Relaxed structures: F-43m CuBr(110) on I-42d CuAlSe2(101)

3 cells of CuBr(110) on 2 of CuAlSe2(101), with [001] along [010]; the film is strained by +3.5% and −0.9% in the plane and −1.0% along its normal. The learned potential PET-MAD placed the film on the substrate, for up to three pairs of terminations. DFT then relaxed up to 6 Å on each side of the interface, with the rest of the substrate held and the rest of the film rigid, and the same atoms of each slab alone.

The interface (20 Al, 36 Br, 56 Cu and 40 Se atoms), relaxed in r2SCAN+rVV10:
152
Lattice="5.5753 0 0 0 12.3435 0 0 0 60.48" pbc="T T F"
Se 3.804 1.655 6.707
Se 1.016 7.827 6.707
Cu 5.459 0.36 7.492
Cu 2.671 6.532 7.492
Cu 5.234 2.908 8.044
Cu 2.446 9.079 8.044
Se 4.31 5.214 8.333
Se 1.522 11.385 8.333
Al 2.887 1.017 8.785
Al 0.099 7.189 8.785
Se 1.459 2.843 9.546
Se 4.247 9.015 9.546
Al 2.794 4.758 10.139
Al 0.006 10.93 10.139
Se 4.179 0.419 10.756
Se 1.391 6.59 10.756
Cu 0 2.277 11.374
Cu 2.787 8.448 11.374
Se 4.17 4.128 12.004
Se 1.382 10.3 12.004
Cu 0 5.986 12.625
Cu 2.788 12.158 12.625
Se 1.394 1.677 13.257
Se 4.181 7.849 13.257
Al 2.788 3.53 13.869
Al 0 9.701 13.869
Se 1.405 5.387 14.491
Se 4.193 11.559 14.491
Al 0 1.073 15.112
Al 2.788 7.245 15.112
Se 4.181 2.926 15.724
Se 1.394 9.098 15.724
Cu 0 4.789 16.356
Cu 2.788 10.961 16.356
Se 1.382 0.475 16.978
Se 4.17 6.646 16.978
Cu 2.788 2.333 17.6
Cu 0 8.504 17.6
Se 1.394 4.195 18.232
Se 4.181 10.367 18.232
Al 2.788 6.048 18.843
Al 0 12.22 18.843
Se 4.193 1.734 19.465
Se 1.405 7.906 19.465
Al 0 3.592 20.087
Al 2.788 9.763 20.087
Se 4.181 5.444 20.698
Se 1.394 11.616 20.698
Cu 2.788 1.135 21.33
Cu 0 7.307 21.33
Se 1.382 2.993 21.952
Se 4.17 9.165 21.952
Cu 2.788 4.851 22.574
Cu 0 11.023 22.574
Se 4.181 0.542 23.206
Se 1.394 6.714 23.206
Al 0 2.394 23.817
Al 2.788 8.566 23.817
Se 4.193 4.252 24.439
Se 1.405 10.424 24.439
Al 0 6.11 25.061
Al 2.788 12.282 25.061
Se 1.383 1.768 25.699
Se 4.188 7.976 25.654
Cu 2.802 3.621 26.302
Cu 5.515 9.88 26.26
Se 1.404 5.493 26.879
Se 4.146 11.709 26.995
Cu 2.758 7.386 27.496
Cu 0.082 1.138 27.643
Se 4.232 3.014 28.146
Se 1.401 9.304 28.077
Al 5.564 4.954 28.739
Al 2.78 11.086 28.879
Se 4.148 6.761 29.332
Se 1.393 0.556 29.607
Al 5.538 8.579 29.834
Al 2.766 2.494 29.943
Se 1.558 4.433 30.468
Se 4.14 10.356 30.786
Br 1.421 8.101 31.532
Cu 0.036 12.062 31.483
Br 4.219 1.895 31.866
Cu 0.491 4.27 32.52
Br 4.058 5.566 32.584
Cu 3.767 10.735 33.166
Cu 0.317 6.694 33.362
Br 1.42 11.629 33.578
Cu 3.124 0.948 33.825
Br 1.528 3.053 34.277
Cu 2.314 5.301 34.318
Br 1.92 7.639 34.73
Br 4.277 9.805 35.551
Cu 5.322 7.575 35.794
Cu 0.256 11.648 35.809
Br 4.24 1.231 35.97
Cu 5.46 3.34 36.059
Br 4.274 5.41 36.15
Cu 2.746 1.346 37.98
Br 1.412 3.405 37.983
Cu 2.746 5.46 37.98
Br 1.412 7.519 37.983
Cu 2.746 9.575 37.98
Br 1.412 11.634 37.983
Cu 5.534 3.403 39.948
Cu 5.534 7.518 39.948
Cu 5.534 11.632 39.948
Br 4.2 1.347 39.95
Br 4.2 5.462 39.95
Br 4.2 9.576 39.95
Cu 2.746 1.346 41.915
Br 1.412 3.405 41.918
Cu 2.746 5.46 41.915
Br 1.412 7.519 41.918
Cu 2.746 9.575 41.915
Br 1.412 11.634 41.918
Br 4.2 1.347 43.886
Cu 5.534 3.403 43.883
Br 4.2 5.462 43.886
Cu 5.534 7.518 43.883
Br 4.2 9.576 43.886
Cu 5.534 11.632 43.883
Cu 2.746 1.346 45.851
Br 1.412 3.405 45.854
Cu 2.746 5.46 45.851
Br 1.412 7.519 45.854
Cu 2.746 9.575 45.851
Br 1.412 11.634 45.854
Br 4.2 1.347 47.822
Cu 5.534 3.403 47.819
Br 4.2 5.462 47.822
Cu 5.534 7.518 47.819
Br 4.2 9.576 47.822
Cu 5.534 11.632 47.819
Br 1.58 3.416 49.638
Br 1.58 7.53 49.638
Br 1.58 11.645 49.638
Cu 2.871 1.354 50.034
Cu 2.871 5.468 50.034
Cu 2.871 9.583 50.034
Br 4.558 1.403 51.736
Br 4.558 5.517 51.736
Br 4.558 9.632 51.736
Cu 0.518 3.477 51.811
Cu 0.518 7.592 51.811
Cu 0.518 11.706 51.811
Cu 2.217 1.355 52.576
Cu 2.217 5.469 52.576
Cu 2.217 9.584 52.576
Br 1.789 3.413 53.8
Br 1.789 7.528 53.8
Br 1.789 11.643 53.8

The strained slab of F-43m CuBr(110) alone (36 Br and 36 Cu atoms), relaxed in r2SCAN+rVV10:
72
Lattice="5.5753 0 0 0 12.3435 0 0 0 35.84" pbc="T T F"
Br 4.561 1.334 7.061
Br 4.56 5.448 7.051
Br 4.568 9.559 7.054
Cu 5.283 3.37 8.082
Cu 5.266 7.477 8.1
Cu 5.282 11.592 8.088
Cu 3.391 1.975 9.034
Cu 3.362 6.061 9.014
Cu 3.375 10.193 9.008
Br 1.828 3.797 9.141
Br 1.822 7.904 9.135
Br 1.829 12.024 9.139
Cu 0.063 3.361 10.708
Cu 0.077 7.479 10.723
Cu 0.076 11.576 10.707
Br 4.402 1.351 11.159
Br 4.399 5.474 11.153
Br 4.389 9.585 11.15
Cu 2.771 1.365 12.969
Br 1.437 3.424 12.971
Cu 2.771 5.479 12.969
Br 1.437 7.538 12.971
Cu 2.771 9.594 12.969
Br 1.437 11.653 12.971
Br 4.225 1.366 14.939
Cu 5.559 3.422 14.936
Br 4.225 5.481 14.939
Cu 5.559 7.537 14.936
Br 4.225 9.595 14.939
Cu 5.559 11.651 14.936
Cu 2.771 1.365 16.904
Br 1.437 3.424 16.907
Cu 2.771 5.479 16.904
Br 1.437 7.538 16.907
Cu 2.771 9.594 16.904
Br 1.437 11.653 16.907
Br 4.225 1.366 18.875
Cu 5.559 3.422 18.872
Br 4.225 5.481 18.875
Cu 5.559 7.537 18.872
Br 4.225 9.595 18.875
Cu 5.559 11.651 18.872
Cu 2.771 1.365 20.84
Br 1.437 3.424 20.843
Cu 2.771 5.479 20.84
Br 1.437 7.538 20.843
Cu 2.771 9.594 20.84
Br 1.437 11.653 20.843
Br 4.225 1.366 22.811
Cu 5.559 3.422 22.808
Br 4.225 5.481 22.811
Cu 5.559 7.537 22.808
Br 4.225 9.595 22.811
Cu 5.559 11.651 22.808
Br 1.605 3.435 24.627
Br 1.605 7.549 24.627
Br 1.605 11.664 24.627
Cu 2.896 1.373 25.023
Cu 2.896 5.487 25.023
Cu 2.896 9.602 25.023
Br 4.582 1.421 26.725
Br 4.582 5.536 26.725
Br 4.582 9.651 26.725
Cu 0.542 3.496 26.8
Cu 0.542 7.611 26.8
Cu 0.542 11.725 26.8
Cu 2.242 1.373 27.565
Cu 2.242 5.488 27.565
Cu 2.242 9.602 27.565
Br 1.814 3.432 28.789
Br 1.814 7.547 28.789
Br 1.814 11.661 28.789

The interface (20 Al, 36 Br, 56 Cu and 40 Se atoms), relaxed in r2SCAN+rVV10:
152
Lattice="5.5753 0 0 0 12.3435 0 0 0 61.44" pbc="T T F"
Se 4.197 5.327 6.954
Se 1.409 11.499 6.954
Se 1.351 2.928 7.914
Se 4.138 9.099 7.914
Al 2.342 0.839 8.201
Al 5.13 7.01 8.201
Al 2.795 4.652 8.701
Al 0.007 10.823 8.701
Se 4.282 0.416 9.456
Se 1.495 6.588 9.456
Cu 0.175 2.303 9.896
Cu 2.963 8.474 9.896
Se 4.17 4.068 10.61
Se 1.383 10.24 10.61
Cu 5.533 5.962 11.186
Cu 2.746 12.133 11.186
Se 1.403 1.677 11.882
Se 4.191 7.849 11.882
Al 2.788 3.53 12.478
Al 0 9.701 12.478
Se 1.405 5.387 13.1
Se 4.193 11.559 13.1
Al 0 1.073 13.722
Al 2.788 7.245 13.722
Se 4.181 2.926 14.333
Se 1.394 9.098 14.333
Cu 0 4.789 14.965
Cu 2.788 10.961 14.965
Se 1.382 0.475 15.587
Se 4.17 6.646 15.587
Cu 2.788 2.333 16.209
Cu 0 8.504 16.209
Se 1.394 4.195 16.841
Se 4.181 10.367 16.841
Al 2.788 6.048 17.452
Al 0 12.22 17.452
Se 4.193 1.734 18.074
Se 1.405 7.906 18.074
Al 0 3.592 18.696
Al 2.788 9.763 18.696
Se 4.181 5.444 19.307
Se 1.394 11.616 19.307
Cu 2.788 1.135 19.939
Cu 0 7.307 19.939
Se 1.382 2.993 20.561
Se 4.17 9.165 20.561
Cu 2.788 4.851 21.183
Cu 0 11.023 21.183
Se 4.181 0.542 21.815
Se 1.394 6.714 21.815
Al 0 2.394 22.426
Al 2.788 8.566 22.426
Se 4.193 4.252 23.048
Se 1.405 10.424 23.048
Al 0 6.11 23.67
Al 2.788 12.282 23.67
Se 1.394 1.791 24.282
Se 4.181 7.962 24.282
Cu 2.788 3.654 24.913
Cu 0 9.825 24.913
Se 1.382 5.511 25.535
Se 4.17 11.683 25.535
Cu 5.556 1.195 26.135
Cu 2.795 7.369 26.172
Se 4.184 3.073 26.755
Se 1.4 9.219 26.816
Al 5.566 4.918 27.385
Al 2.815 11.047 27.422
Se 1.42 0.607 27.953
Se 4.255 6.815 28.013
Al 2.779 2.494 28.611
Al 0.108 8.635 28.776
Se 1.409 4.371 29.241
Se 4.304 10.565 29.263
Cu 5.266 0.493 29.513
Cu 2.583 6.496 29.582
Cu 5.367 3.067 30.236
Se 3.596 1.672 30.646
Cu 3.081 9.232 30.689
Se 1.212 7.93 30.76
Cu 4.708 2.64 32.642
Br 4.792 5.006 32.6
Br 4.138 8.986 32.957
Br 5.3 0.308 33.117
Cu 0.558 7.692 33.102
Cu 0.282 10.277 33.915
Br 1.909 6.489 34.647
Br 2.025 2.699 34.722
Cu 4.078 4.02 34.657
Cu 4.09 1.493 34.811
Cu 2.005 8.792 35.027
Br 2.224 11.138 34.998
Cu 0.314 2.633 36.478
Cu 0.517 10.423 36.519
Cu 0.592 7.056 36.557
Br 4.463 8.719 36.682
Br 4.756 4.781 36.82
Br 4.803 0.469 36.899
Cu 3.123 0.53 38.677
Br 1.79 2.589 38.68
Cu 3.123 4.644 38.677
Br 1.79 6.703 38.68
Cu 3.123 8.759 38.677
Br 1.79 10.818 38.68
Br 4.577 0.531 40.648
Cu 0.336 2.587 40.645
Br 4.577 4.646 40.648
Cu 0.336 6.702 40.645
Br 4.577 8.76 40.648
Cu 0.336 10.816 40.645
Cu 3.123 0.53 42.612
Br 1.79 2.589 42.615
Cu 3.123 4.644 42.612
Br 1.79 6.703 42.615
Cu 3.123 8.759 42.612
Br 1.79 10.818 42.615
Br 4.577 0.531 44.583
Cu 0.336 2.587 44.58
Br 4.577 4.646 44.583
Cu 0.336 6.702 44.58
Br 4.577 8.76 44.583
Cu 0.336 10.816 44.58
Cu 3.123 0.53 46.548
Cu 3.123 4.644 46.548
Cu 3.123 8.759 46.548
Br 1.79 2.589 46.551
Br 1.79 6.703 46.551
Br 1.79 10.818 46.551
Br 4.577 0.531 48.519
Cu 0.336 2.587 48.516
Br 4.577 4.646 48.519
Cu 0.336 6.702 48.516
Br 4.577 8.76 48.519
Cu 0.336 10.816 48.516
Br 1.957 2.6 50.335
Br 1.957 6.714 50.335
Br 1.957 10.829 50.335
Cu 3.248 0.538 50.732
Cu 3.248 4.652 50.732
Cu 3.248 8.767 50.732
Br 4.935 0.587 52.433
Br 4.935 4.701 52.433
Br 4.935 8.816 52.433
Cu 0.895 2.661 52.508
Cu 0.895 6.776 52.508
Cu 0.895 10.89 52.508
Cu 2.594 0.538 53.273
Cu 2.594 4.653 53.273
Cu 2.594 8.767 53.273
Br 2.167 2.597 54.498
Br 2.167 6.712 54.498
Br 2.167 10.826 54.498
